Relaxed surfaces of Ba3O14 (C2/m)

Miller indices refer to the conventional cell with roughly a = 8.3 Å, b = 4.8 Å, c = 13.8 Å, beta = 111.9°. A slab's termination, or an adsorbate's site, needn't be the most stable one. Unless it was free, the lattice is the bulk crystal's, which may come from another functional.

A (001) slab (6 Ba and 28 O atoms, net moment 16 μB), relaxed in r2SCAN+rVV10:
34
Lattice="4.7866 0 0 -0.0128 8.2832 0 0 0 28.6738" pbc="T T F"
O 4.612 4.431 7.452
O 3.489 4.38 7.894
O 0.144 2.681 10.006
O 2.531 6.817 9.985
O 2.542 1.293 10.164
O 0.135 5.433 10.186
Ba 2.535 4.056 10.81
Ba 0.137 8.197 10.812
O 0.147 2.672 11.315
O 2.531 6.819 11.295
O 2.543 1.291 11.512
O 0.148 5.447 11.533
O 2.541 4.051 13.543
O 0.142 8.196 13.529
O 0.152 2.671 13.815
O 2.539 6.812 13.802
Ba 2.547 1.291 14.337
Ba 0.147 5.432 14.337
O 2.542 4.053 14.872
O 0.143 8.193 14.859
O 0.152 2.668 15.145
O 2.54 6.814 15.131
O 0.147 5.418 17.141
O 2.551 1.291 17.162
O 2.55 4.046 17.379
O 0.147 8.193 17.359
Ba 0.158 2.668 17.862
Ba 2.546 6.808 17.864
O 2.551 1.288 18.509
O 0.159 5.432 18.488
O 2.55 4.047 18.689
O 0.15 8.183 18.668
O 1.592 6.485 20.78
O 0.469 6.433 21.222

A (110) slab (9 Ba and 42 O atoms, net moment 20 μB), relaxed in r2SCAN+rVV10 with the first 21 atoms held:
51
Lattice="4.7866 0 0 0.3073 13.0867 0 0 0 28.1157" pbc="T T F"
O 2.532 1.759 11.84
O 4.965 9.233 11.96
O 2.529 3.037 12.095
O 4.961 10.51 12.215
O 2.552 5.482 12.601
O 2.556 6.784 12.865
O 0.138 1.664 13.227
Ba 2.568 9.487 13.416
O 0.15 2.976 13.498
O 2.165 12.353 13.756
Ba 0.16 5.726 14.058
O 3.249 12.186 14.36
O 4.957 8.477 14.617
Ba 2.539 1.966 14.7
O 4.969 9.789 14.888
O 2.551 4.669 15.251
O 2.555 5.971 15.515
O 0.145 0.942 15.9
O 2.578 8.416 16.02
O 0.142 2.22 16.155
O 2.574 9.693 16.275
O 2.578 9.715 8.123
O 2.576 10.998 8.381
O 0.166 6.225 8.562
O 4.953 7.51 8.891
O 2.539 2.603 9.184
Ba 4.971 10.228 9.355
O 4.713 0.122 9.483
O 2.541 3.88 9.52
Ba 2.558 6.546 9.976
O 2.582 9.289 10.473
Ba 0.149 2.825 10.626
O 2.579 10.598 10.675
O 0.382 12.954 10.702
O 0.157 5.451 11.246
O 0.16 6.765 11.491
O 0.16 4.688 16.625
O 0.163 6.001 16.87
O 2.528 0.854 17.441
O 5.032 11.585 17.414
Ba 4.957 8.627 17.49
O 2.524 2.163 17.642
Ba 2.548 4.906 18.14
O 2.566 7.573 18.595
O 0.394 11.331 18.633
Ba 0.135 1.225 18.761
O 2.568 8.849 18.932
O 0.154 3.943 19.225
O 0.154 5.227 19.554
O 2.53 0.455 19.735
O 2.529 1.738 19.993

A (10-1) slab (9 Ba and 42 O atoms, net moment 16 μB), relaxed in r2SCAN+rVV10 with the first 19 atoms held:
51
Lattice="4.7802 0 0 0 13.2045 0 0 0 27.8504" pbc="T T F"
O 0 2.023 11.892
O 2.39 8.238 11.929
O 2.39 9.503 12.241
O 0 4.455 12.457
O 0 5.746 12.767
O 2.39 0.605 12.969
O 2.39 1.91 13.273
O 0 11.368 13.313
Ba 0 8.43 13.406
Ba 2.39 4.64 13.925
Ba 0 0.849 14.445
O 0 11.116 14.538
O 2.39 7.37 14.578
O 2.39 8.674 14.882
O 0 3.533 15.084
O 0 4.824 15.393
O 2.39 12.981 15.609
O 2.39 1.041 15.921
O 0 7.257 15.959
O 0 8.785 8.08
O 0 10.086 8.307
O 2.39 5.35 8.495
O 2.39 6.613 8.903
O 0 1.695 8.97
Ba 2.39 9.335 9.32
O 0 2.962 9.351
O 2.39 12.281 9.474
Ba 0 5.632 9.857
Ba 2.39 1.844 10.414
O 0 8.356 10.567
O 2.39 12.039 10.704
O 0 9.657 10.787
O 2.39 4.506 11.065
O 2.39 5.793 11.372
O 0 0.744 11.605
O 0 8.535 16.246
O 2.39 3.486 16.478
O 2.39 4.774 16.785
O 2.39 10.445 17.147
O 0 12.827 17.063
O 0 0.924 17.283
Ba 2.39 7.435 17.437
Ba 0 3.647 17.993
O 2.39 10.203 18.376
O 0 6.317 18.5
Ba 2.39 13.149 18.53
O 2.39 2.666 18.948
O 0 7.585 18.881
O 2.39 3.93 19.355
O 0 12.398 19.543
O 0 0.495 19.771

A (11-1) slab (9 Ba and 42 O atoms, net moment 20 μB), relaxed in r2SCAN+rVV10 with the first 25 atoms held:
51
Lattice="4.7866 0 0 2.7069 12.924 0 0 0 30.5272" pbc="T T F"
O 2.555 7.402 12.459
O 2.551 6.083 12.617
O 1.858 0.484 12.895
Ba 2.539 3.343 12.943
O 2.941 0.516 13.52
Ba 4.968 10.58 13.473
O 4.955 7.841 13.799
O 4.951 6.522 13.957
O 4.928 4.042 14.245
O 4.932 2.749 14.405
O 2.582 11.33 14.776
O 2.57 9.999 14.931
Ba 2.56 7.212 15.264
O 2.549 4.425 15.597
O 2.538 3.094 15.751
O 4.974 11.675 16.123
O 4.977 10.382 16.282
O 4.955 7.902 16.57
O 4.951 6.583 16.728
O 4.258 0.984 17.007
Ba 4.938 3.843 17.054
O 0.554 1.016 17.632
Ba 2.581 11.08 17.584
O 2.568 8.341 17.91
O 2.564 7.022 18.068
O 4.963 10.555 8.144
O 4.966 9.235 8.248
Ba 2.573 9.994 9.328
O 0.607 0.165 9.7
O 1.691 0.685 9.808
O 2.558 6.009 9.844
O 2.556 7.335 9.771
O 4.952 10.796 10.619
O 4.963 9.484 10.806
Ba 4.951 6.729 11.11
O 4.932 4.032 11.531
O 4.926 2.715 11.572
O 2.56 11.158 11.975
O 2.568 9.863 12.147
O 2.551 4.558 18.381
O 2.559 3.268 18.582
O 4.985 11.736 18.93
O 4.972 10.421 18.991
Ba 4.956 7.738 19.414
O 4.95 4.98 19.702
O 4.951 3.678 19.953
O 2.562 8.518 20.642
O 2.563 7.192 20.746
Ba 2.551 4.568 21.192
O 4.944 5.389 22.222
O 4.944 4.08 22.413

A (111) slab (9 Ba and 42 O atoms, net moment 24 μB), relaxed in r2SCAN+rVV10 with the first 21 atoms held:
51
Lattice="4.7866 0 0 2.6941 14.4844 0 0 0 27.1731" pbc="T T F"
O 2.525 2.614 11.568
O 4.956 11.87 11.772
O 3.236 14.32 11.936
O 4.938 6.455 12.037
O 2.537 3.797 12.196
O 2.565 10.235 12.474
O 4.942 7.63 12.656
Ba 4.926 2.491 13.066
O 2.562 11.39 13.077
Ba 2.547 6.281 13.504
O 2.532 1.172 13.932
Ba 4.955 10.071 13.942
O 4.938 4.932 14.353
O 2.529 2.327 14.535
O 2.557 8.765 14.812
O 4.942 6.107 14.971
O 4.552 12.727 15.072
O 0.138 0.692 15.237
O 2.569 9.948 15.44
O 5.635 12.398 15.605
O 2.552 4.533 15.706
O 4.938 4.692 8.021
O 2.546 8.466 8.396
O 4.94 5.83 8.702
O 4.985 11.976 8.68
O 2.55 9.592 9.082
O 4.952 13.124 9.247
Ba 2.547 4.523 9.49
Ba 4.941 8.275 9.887
O 4.929 3.098 10.284
Ba 2.564 11.958 10.374
O 2.543 6.849 10.716
O 4.928 4.248 10.923
O 4.954 10.659 11.158
O 4.316 0.2 11.282
O 2.547 8.027 11.354
O 4.93 1.906 15.845
O 4.947 8.306 16.083
O 2.555 5.719 16.323
Ba 2.536 0.599 16.648
O 4.951 9.459 16.718
Ba 4.944 4.291 17.139
Ba 2.548 8.079 17.534
O 2.844 13.95 17.783
O 2.549 2.964 17.948
O 0.13 0.626 18.33
O 4.943 6.749 18.325
O 6.799 11 18.391
O 5.838 11.719 18.546
O 2.552 4.085 18.64
O 4.945 7.887 19.001

A (20-1) slab (9 Ba and 42 O atoms, net moment 20 μB), relaxed in r2SCAN+rVV10 with the first 25 atoms held:
51
Lattice="4.7802 0 0 2.3901 12.8702 0 0 0 30.3114" pbc="T T F"
O 2.39 7.235 12.358
O 2.39 0.258 12.467
O 2.39 5.912 12.468
Ba 2.39 3.162 12.702
Ba 4.78 10.367 13.476
O 2.39 0.401 13.71
O 4.78 7.618 13.709
O 4.78 6.294 13.819
O 4.78 3.807 14.044
O 4.78 2.509 14.143
O 2.39 11.061 14.801
O 2.39 9.727 14.921
Ba 2.39 6.929 15.156
O 2.39 4.132 15.391
O 2.39 2.798 15.511
O 4.78 11.35 16.168
O 4.78 10.052 16.268
O 4.78 7.565 16.492
O 4.78 0.587 16.601
O 4.78 6.241 16.602
Ba 4.78 3.492 16.836
Ba 2.39 10.697 17.61
O 4.78 0.731 17.844
O 2.39 7.947 17.843
O 2.39 6.624 17.953
O 4.78 10.377 8.105
O 4.78 9.059 8.24
Ba 2.39 9.841 9.305
O 2.39 5.872 9.711
O 2.39 7.201 9.671
O 4.78 10.671 10.598
O 4.78 9.361 10.793
Ba 4.78 6.582 10.98
O 4.78 3.891 11.319
O 4.78 2.572 11.353
O 2.39 11.002 11.979
O 2.39 9.704 12.115
O 2.39 4.168 18.196
O 2.39 2.87 18.321
O 4.78 9.939 18.978
O 4.78 11.259 18.963
Ba 4.78 7.267 19.332
O 4.78 4.485 19.524
O 4.78 3.177 19.72
O 2.39 0.848 20.352
O 2.39 6.663 20.646
O 2.39 7.991 20.599
Ba 2.39 4.009 21.018
O 2.39 0.967 21.56
O 4.78 4.803 22.065
O 4.78 3.487 22.205

A (20-3) slab (9 Ba and 42 O atoms, net moment 16 μB), relaxed in r2SCAN+rVV10 with the first 22 atoms held:
51
Lattice="4.7802 0 0 -2.3901 14.7469 0 0 0 27.397" pbc="T T F"
O 2.39 2.731 11.508
O 0 12.016 11.945
O 0 6.574 12.068
O 2.39 3.903 12.156
O 2.39 14.458 12.281
O 2.39 10.358 12.594
O 0 7.732 12.718
Ba 0 2.563 12.994
O 2.39 11.489 13.239
Ba 2.39 6.351 13.53
O 2.39 1.213 13.821
Ba 0 10.139 14.066
O 0 4.97 14.342
O 2.39 2.344 14.467
O 0 12.991 14.78
O 2.39 8.799 14.904
O 0 6.128 14.993
O 0 0.686 15.116
O 2.39 9.971 15.553
O 2.39 4.53 15.675
O 0 1.858 15.764
O 0 12.413 15.889
O 0.002 4.801 8.041
O 2.392 8.606 8.525
O 0.002 5.904 8.777
O 0.004 12.255 8.864
O 2.392 9.724 9.243
Ba 2.392 4.696 9.468
O 0.003 13.383 9.474
Ba 0.002 8.463 9.955
O 0.001 3.294 10.171
Ba 2.391 12.168 10.553
O 2.391 7.013 10.775
O 0.001 4.397 10.872
O -0.002 0.26 11.135
O 0 10.818 11.309
O 2.391 8.172 11.44
O 0 8.307 16.199
O 2.39 5.718 16.292
Ba 2.39 0.6 16.592
O 0 9.415 16.887
Ba 0 4.293 17.165
O 2.39 14.277 17.253
Ba 2.391 8.022 17.617
O 0 0.672 17.899
O 2.39 3.03 17.889
O 2.414 11.452 17.997
O 0 6.829 18.317
O 2.39 4.158 18.596
O 0 7.942 19.035
O 2.384 10.75 18.986

A (112) slab (12 Ba and 56 O atoms, net moment 32 μB), relaxed in r2SCAN+rVV10 with the first 37 atoms held:
68
Lattice="4.7866 0 0 0.2945 16.8119 0 0 0 31.3554" pbc="T T F"
Ba 4.942 14.685 12.539
O 0.137 6.268 12.626
O 4.929 10.592 12.678
O 2.539 8.896 13.051
O 2.544 13.221 13.103
Ba 2.526 4.803 13.19
O 0.133 3.327 13.748
O 2.543 9.908 13.911
O 2.556 14.238 13.974
O 4.245 0.219 14.221
O 4.952 12.49 14.302
Ba 0.147 8.406 14.445
O 0.129 4.322 14.588
O 0.836 16.593 14.669
O 2.525 2.573 14.916
O 2.538 6.904 14.979
O 4.949 13.485 15.142
Ba 2.555 12.009 15.7
O 2.537 3.591 15.787
O 2.542 7.916 15.839
O 0.152 6.219 16.212
O 4.944 10.544 16.264
Ba 0.139 2.127 16.351
O 2.532 0.65 16.908
O 0.156 7.231 17.072
O 4.956 11.562 17.134
O 2.153 14.354 17.382
O 2.565 9.813 17.463
Ba 2.547 5.729 17.606
O 2.529 1.646 17.748
O 3.236 13.917 17.829
O 0.151 4.228 18.139
O 0.432 16.709 18.077
O 2.562 10.808 18.303
O 0.15 0.915 18.947
Ba 0.168 9.332 18.86
O 0.155 5.239 18.999
O 2.534 8.038 8.739
O 4.718 4.765 8.834
O 4.242 3.744 9.271
O 2.534 8.991 9.656
O 4.927 11.657 9.915
Ba 0.14 7.533 10.139
O 2.538 5.971 10.611
O 4.932 12.606 10.832
O 2.558 15.023 10.985
Ba 2.536 11.144 11.333
O 4.053 1.483 11.478
O 2.53 6.959 11.484
O 0.133 5.25 11.743
O 3.082 2.146 11.759
O 4.929 9.568 11.82
O 2.544 16.026 11.802
O 2.548 3.56 19.315
O 2.56 7.892 19.418
Ba 2.828 16.303 19.427
O 2.55 4.567 20.198
O 0.438 14.885 20.199
O 2.56 8.908 20.308
O 0.165 7.183 20.552
Ba 0.155 2.995 20.699
O 0.41 15.861 21.035
O 2.547 1.534 21.184
O 0.164 8.168 21.433
Ba 2.558 6.591 21.875
O 2.551 2.484 22.102
O 0.163 5.147 22.368
O 0.164 6.103 23.286

A (11-2) slab (9 Ba and 42 O atoms, net moment 22 μB), relaxed in r2SCAN+rVV10 with the first 30 atoms held:
51
Lattice="4.7866 0 0 0.32 14.0394 0 0 0 31.9098" pbc="T T F"
O 4.977 12.031 12.215
O 2.941 1.789 12.464
O 4.955 9.744 13.218
O 2.549 6.134 13.305
Ba 2.581 13.08 13.256
O 2.538 4.907 13.843
O 4.951 8.529 13.755
O 4.661 0.138 14.283
O 2.568 10.556 14.37
O 4.97 12.951 14.82
Ba 0.152 6.005 14.869
O 2.564 9.342 14.907
O 2.267 0.863 15.469
O 4.258 3.257 15.661
O 2.542 7.054 15.91
Ba 4.959 10.384 15.955
O 2.591 13.713 16
O 0.554 3.47 16.249
O 2.545 5.865 16.44
Ba 4.66 0.723 17.041
O 2.568 11.426 17.002
O 4.949 7.816 17.089
O 2.564 10.211 17.539
O 0.151 6.589 17.627
O 2.275 1.82 18.067
O 4.968 12.238 18.155
O 2.263 0.594 18.605
Ba 2.552 7.687 18.653
O 4.964 11.024 18.692
O 4.941 8.736 19.694
O 2.569 11.306 8.222
O 2.57 10.105 8.777
O 0.386 0.186 8.895
O 1.08 0.938 9.533
Ba 4.964 11.188 9.539
O 2.573 12.385 10.465
O 4.96 8.782 10.715
O 2.583 11.211 11.083
O 0.173 7.545 11.202
O 4.986 13.214 11.653
Ba 2.564 8.633 12.158
O 1.778 2.108 12.623
Ba 2.569 12.116 19.705
O 4.944 7.555 20.278
O 2.554 9.581 20.699
O 4.96 13.273 20.682
O 4.959 12.062 21.201
O 2.554 8.429 21.439
Ba 4.95 9.623 22.174
O 2.559 11.121 22.931
O 2.558 10.072 23.687

A (11-2) slab (15 Ba and 70 O atoms, net moment 40 μB), relaxed in r2SCAN+rVV10 with the first 33 atoms held:
85
Lattice="4.7866 0 0 0.32 14.0394 0 0 0 39.4791" pbc="T T F"
O 2.591 13.713 16
O 0.554 3.47 16.249
O 2.545 5.865 16.44
Ba 4.66 0.723 17.041
O 2.568 11.426 17.002
O 4.949 7.816 17.089
O 2.564 10.211 17.539
O 0.151 6.589 17.627
O 2.275 1.82 18.067
O 4.968 12.238 18.155
O 2.263 0.594 18.605
Ba 2.552 7.687 18.653
O 4.964 11.024 18.692
O 4.667 2.545 19.254
O 1.871 4.939 19.445
O 4.941 8.736 19.694
Ba 2.572 12.066 19.74
O 4.67 1.356 19.785
O 2.954 5.152 20.034
O 4.945 7.547 20.225
Ba 2.273 2.405 20.826
O 4.968 13.108 20.787
O 2.562 9.498 20.874
O 4.964 11.893 21.324
O 2.55 8.271 21.412
O 4.674 3.502 21.852
O 2.581 13.92 21.94
O 4.662 2.276 22.39
Ba 4.951 9.369 22.438
O 2.577 12.706 22.477
O 2.28 4.227 23.039
O 4.271 6.621 23.23
O 2.554 10.418 23.479
O 2.573 10.7 8.253
O 0.567 0.027 8.902
O 2.57 9.653 9.002
O 1.181 0.852 9.536
Ba 4.968 11.178 9.795
O 2.57 12.336 10.516
O 4.96 8.692 10.718
O 0.176 7.482 11.229
O 2.583 11.176 11.248
O 4.982 13.193 11.705
Ba 2.566 8.657 12.233
O 4.976 12.026 12.324
O 1.578 2.098 12.752
O 0.661 2.782 13.141
O 4.957 9.691 13.244
Ba 2.583 13.09 13.245
O 2.561 6.18 13.337
O 2.55 4.946 13.788
O 4.954 8.475 13.812
O 4.664 0.163 14.272
O 2.567 10.551 14.365
O 4.969 12.982 14.819
Ba 0.161 5.998 14.889
O 2.565 9.342 14.92
O 2.261 0.866 15.474
O 4.152 3.352 15.856
O 2.544 7.068 15.919
Ba 4.961 10.373 15.93
Ba 4.971 13.76 23.546
O 2.284 3.022 23.56
O 0.57 6.822 23.834
O 2.562 9.23 24.013
O 2.26 0.752 24.55
Ba 4.67 4.088 24.569
O 4.959 11.152 24.666
O 2.579 13.584 25.109
O 4.956 9.933 25.217
O 4.657 1.623 25.657
O 2.288 5.166 25.666
O 2.269 3.941 26.131
O 4.654 0.412 26.237
Ba 2.564 11.076 26.229
Ba 2.259 1.464 27.226
O 4.959 12.116 27.153
O 4.959 10.952 27.781
O 4.651 2.67 28.199
O 2.57 12.986 28.214
O 4.652 1.469 28.733
O 2.57 11.837 28.971
Ba 4.965 13.027 29.64
O 2.254 0.526 30.403
O 2.572 13.535 31.178

A (10-2) slab (12 Ba and 56 O atoms, net moment 24 μB), relaxed in r2SCAN+rVV10 with the first 34 atoms held:
68
Lattice="4.7802 0 0 0 17.175 0 0 0 30.5689" pbc="T T F"
Ba 0 2.239 12.416
O 0 6.356 12.352
O 0 10.692 12.495
O 2.39 0.746 12.941
O 0 7.351 13.232
O 2.39 14.817 13.254
O 0 11.702 13.375
Ba 2.39 5.83 13.736
O 2.39 9.945 13.662
O 2.39 1.716 13.81
O 0 17.134 14.096
O 0 4.309 14.239
O 2.39 14.019 14.217
O 2.39 10.915 14.53
O 0 0.968 14.976
O 0 5.305 15.119
Ba 0 9.422 15.055
O 2.39 3.599 15.45
Ba 2.39 16.657 15.514
O 2.39 7.935 15.593
O 0 15.164 16.039
O 2.39 4.594 16.33
O 0 12.06 16.352
O 2.39 8.945 16.473
Ba 0 3.073 16.833
O 0 7.187 16.759
O 0 16.134 16.907
O 2.39 14.377 17.194
O 2.39 1.552 17.337
O 0 11.262 17.315
O 0 8.158 17.628
O 2.39 15.386 18.074
O 2.39 2.547 18.217
Ba 2.39 6.664 18.153
O 0 5.511 8.037
O 0 6.456 8.973
O 2.39 9.031 9.284
Ba 2.39 5.044 9.427
O 0 3.45 9.877
O 2.39 9.962 10.231
O 0 17.069 10.478
Ba 0 8.607 10.619
O 0 12.294 10.661
O 0 4.424 10.766
O 2.39 2.71 10.984
O 2.39 7.052 11.175
O 0 16.228 11.353
O 0 13.283 11.524
O 2.39 3.709 11.888
Ba 2.39 12.122 11.969
O 2.39 8.05 12.056
O 0 0.854 18.513
Ba 0 13.957 18.6
O 0 5.195 18.681
O 2.39 12.796 19.045
O 2.39 9.85 19.216
O 0 1.852 19.394
O 0 6.194 19.585
O 2.39 4.48 19.802
Ba 2.39 0.296 19.95
O 2.39 13.784 19.908
O 2.39 9.01 20.091
O 0 16.116 20.338
O 2.39 5.453 20.692
Ba 0 3.859 21.142
O 0 17.048 21.285
O 2.39 2.448 21.596
O 2.39 3.393 22.532

A (100) slab (9 Ba and 42 O atoms, net moment 20 μB), relaxed in r2SCAN+rVV10 with the first 29 atoms held:
51
Lattice="4.7802 0 0 0 13.8321 0 0 0 31.8968" pbc="T T F"
O 0 0.254 12.673
O 0 4.317 13.162
O 2.39 7.922 13.187
Ba 0 11.244 13.318
O 0 3.08 13.675
O 2.39 6.692 13.688
O 0 8.691 14.362
O 2.39 12.302 14.375
Ba 2.39 4.138 14.732
O 0 7.461 14.863
O 2.39 11.065 14.888
O 2.39 1.296 15.377
O 0 12.988 15.593
O 0 5.154 15.82
Ba 2.39 8.466 15.948
O 0 11.778 16.076
O 0 3.945 16.304
O 2.39 1.804 16.52
O 2.39 5.867 17.009
O 0 9.472 17.034
Ba 2.39 12.794 17.164
O 2.39 4.63 17.522
O 0 8.242 17.535
O 0 0.02 18.222
O 2.39 10.241 18.209
Ba 0 5.688 18.579
O 2.39 9.011 18.709
O 0 12.615 18.735
O 0 2.846 19.223
O 0 9.582 8.223
O 0 8.373 8.763
Ba 2.39 9.435 9.55
O 0 10.64 10.494
O 2.39 7.02 10.659
O 2.39 5.768 11.112
O 0 9.455 11.093
O 0 0.909 11.659
O 2.39 11.426 11.7
Ba 0 6.831 12.089
O 2.39 10.229 12.237
O 2.39 6.703 19.66
Ba 0 10.101 19.807
O 0 2.192 20.237
O 2.39 5.506 20.197
O 0 7.477 20.804
O 2.39 11.164 20.784
O 2.39 9.913 21.238
O 0 6.292 21.403
Ba 2.39 7.497 22.347
O 0 8.56 23.134
O 0 7.35 23.673

A (100) slab (15 Ba and 70 O atoms, net moment 40 μB), relaxed in r2SCAN+rVV10 with the first 29 atoms held:
85
Lattice="4.7802 0 0 0 13.8321 0 0 0 39.5899" pbc="T T F"
O 2.39 1.804 16.52
O 2.39 5.867 17.009
O 0 9.472 17.034
Ba 2.39 12.794 17.164
O 2.39 4.63 17.522
O 0 8.242 17.535
O 0 0.02 18.222
O 2.39 10.241 18.209
Ba 0 5.688 18.579
O 2.39 9.011 18.709
O 0 12.615 18.735
O 0 2.846 19.223
O 2.39 0.706 19.44
O 2.39 6.704 19.667
Ba 0 10.016 19.795
O 2.39 13.328 19.923
O 2.39 5.495 20.15
O 0 3.354 20.367
O 0 7.417 20.855
O 2.39 11.022 20.881
Ba 0 0.512 21.011
O 0 6.18 21.368
O 2.39 9.792 21.381
O 2.39 1.571 22.068
O 0 11.791 22.055
Ba 2.39 7.238 22.426
O 2.39 0.333 22.581
O 0 10.561 22.556
O 2.39 4.396 23.07
O 0 8.96 8.242
O 0 7.895 8.966
Ba 2.39 9.399 9.808
O 0 10.554 10.532
O 2.39 6.905 10.662
O 2.39 5.683 11.151
O 0 9.373 11.237
O 0 0.92 11.592
O 2.39 11.397 11.741
Ba 0 6.831 12.173
O 2.39 10.21 12.327
O 0 0.301 12.627
O 0 4.353 13.236
O 2.39 7.862 13.213
Ba 0 11.197 13.307
O 0 3.111 13.687
O 2.39 6.632 13.749
O 0 8.657 14.366
O 2.39 12.309 14.362
Ba 2.39 4.129 14.754
O 0 7.434 14.889
O 2.39 11.079 14.878
O 2.39 1.297 15.369
O 0 12.978 15.586
O 0 5.145 15.859
Ba 2.39 8.446 15.93
O 0 11.77 16.073
O 0 3.932 16.351
O 0 2.269 23.239
O 0 8.263 23.517
O 0 1.055 23.731
Ba 2.39 11.586 23.66
O 0 7.054 24.004
O 2.39 4.904 24.221
O 2.39 8.953 24.712
O 0 12.599 24.701
Ba 2.39 2.071 24.836
O 2.39 7.723 25.228
O 0 11.375 25.224
O 2.39 13.4 25.841
O 0 3.089 25.903
Ba 0 8.836 26.283
O 0 1.848 26.354
O 2.39 12.17 26.376
O 0 5.899 26.962
O 2.39 9.822 27.263
Ba 0 13.202 27.417
O 2.39 8.636 27.848
O 0 5.28 27.998
O 2.39 0.517 28.439
O 0 10.659 28.353
O 2.39 13.128 28.928
O 0 9.478 29.058
Ba 2.39 10.633 29.782
O 0 12.138 30.624
O 0 11.072 31.348

A (31-2) slab (15 Ba and 70 O atoms, net moment 40 μB), relaxed in r2SCAN+rVV10:
85
Lattice="8.2832 0 0 -2.5811 12.8333 0 0 0 26.4534" pbc="T T F"
O 0.08 0.203 7.733
O 5.611 3.672 8.212
O 5.535 6.363 8.218
O 0.187 6.858 8.222
O 0.128 9.55 8.19
O 0.199 10.809 8.213
O 5.539 2.413 8.263
O 2.859 10.69 8.332
O 2.888 2.525 8.367
O 2.867 3.821 8.422
O 0.239 5.556 8.4
O 5.489 7.663 8.376
O 2.88 9.394 8.389
Ba 5.621 10.424 8.649
Ba 0.123 2.805 8.684
Ba 2.854 6.614 8.699
O 8.14 0.201 9.042
O 3.815 0.236 10.198
Ba -1.269 6.634 10.603
O -1.256 9.378 10.818
Ba 1.443 10.208 10.816
O -1.242 10.752 10.835
O 1.532 2.323 10.942
O 6.964 2.517 10.879
Ba 4.275 3.056 10.857
O 1.517 3.648 10.891
O 6.975 3.883 10.861
O 4.273 5.743 10.862
O 1.45 6.165 10.903
O 4.288 7.103 10.888
O 1.467 7.528 10.861
O 4.199 9.61 10.874
O 4.184 10.932 10.895
O 4.338 0.218 11.345
O 7.99 0.237 12.689
O 2.875 2.484 13.242
O 5.608 3.602 13.241
O 2.887 3.807 13.236
O 0.037 5.922 13.234
O 5.695 6.084 13.226
Ba 2.866 6.649 13.227
O 0.036 7.213 13.227
O 5.694 7.376 13.219
O 2.845 9.491 13.217
O 0.123 9.696 13.213
Ba 5.651 10.167 13.201
O 2.857 10.814 13.212
O 0.099 10.995 13.201
O 5.633 2.302 13.252
Ba 0.081 3.131 13.252
O 0.323 0.228 13.765
O 3.975 0.246 15.109
O 4.2 10.974 15.511
O 1.548 2.365 15.558
O 6.974 2.546 15.618
Ba 4.289 3.09 15.637
O 1.533 3.688 15.579
O 6.988 3.92 15.635
O 4.265 5.77 15.593
O 1.444 6.194 15.566
O 4.282 7.133 15.55
O 1.459 7.554 15.591
O -1.243 9.415 15.592
O 4.215 9.65 15.563
Ba 1.456 10.241 15.596
O -1.232 10.781 15.575
Ba -1.282 6.663 15.85
O 4.498 0.228 16.255
O 0.173 0.264 17.411
Ba 0.111 2.874 17.805
Ba 2.878 6.684 17.754
Ba 5.609 10.492 17.77
O 2.865 9.477 18.032
O 2.873 2.607 18.121
O 2.851 3.903 18.064
O 0.243 5.635 18.077
O 5.493 7.741 18.054
O 2.843 10.772 18.086
O 5.533 2.489 18.24
O 5.545 6.44 18.231
O 0.197 6.934 18.235
O 0.121 9.626 18.241
O 0.193 10.885 18.191
O 5.604 3.748 18.263
O -0.05 0.261 18.721
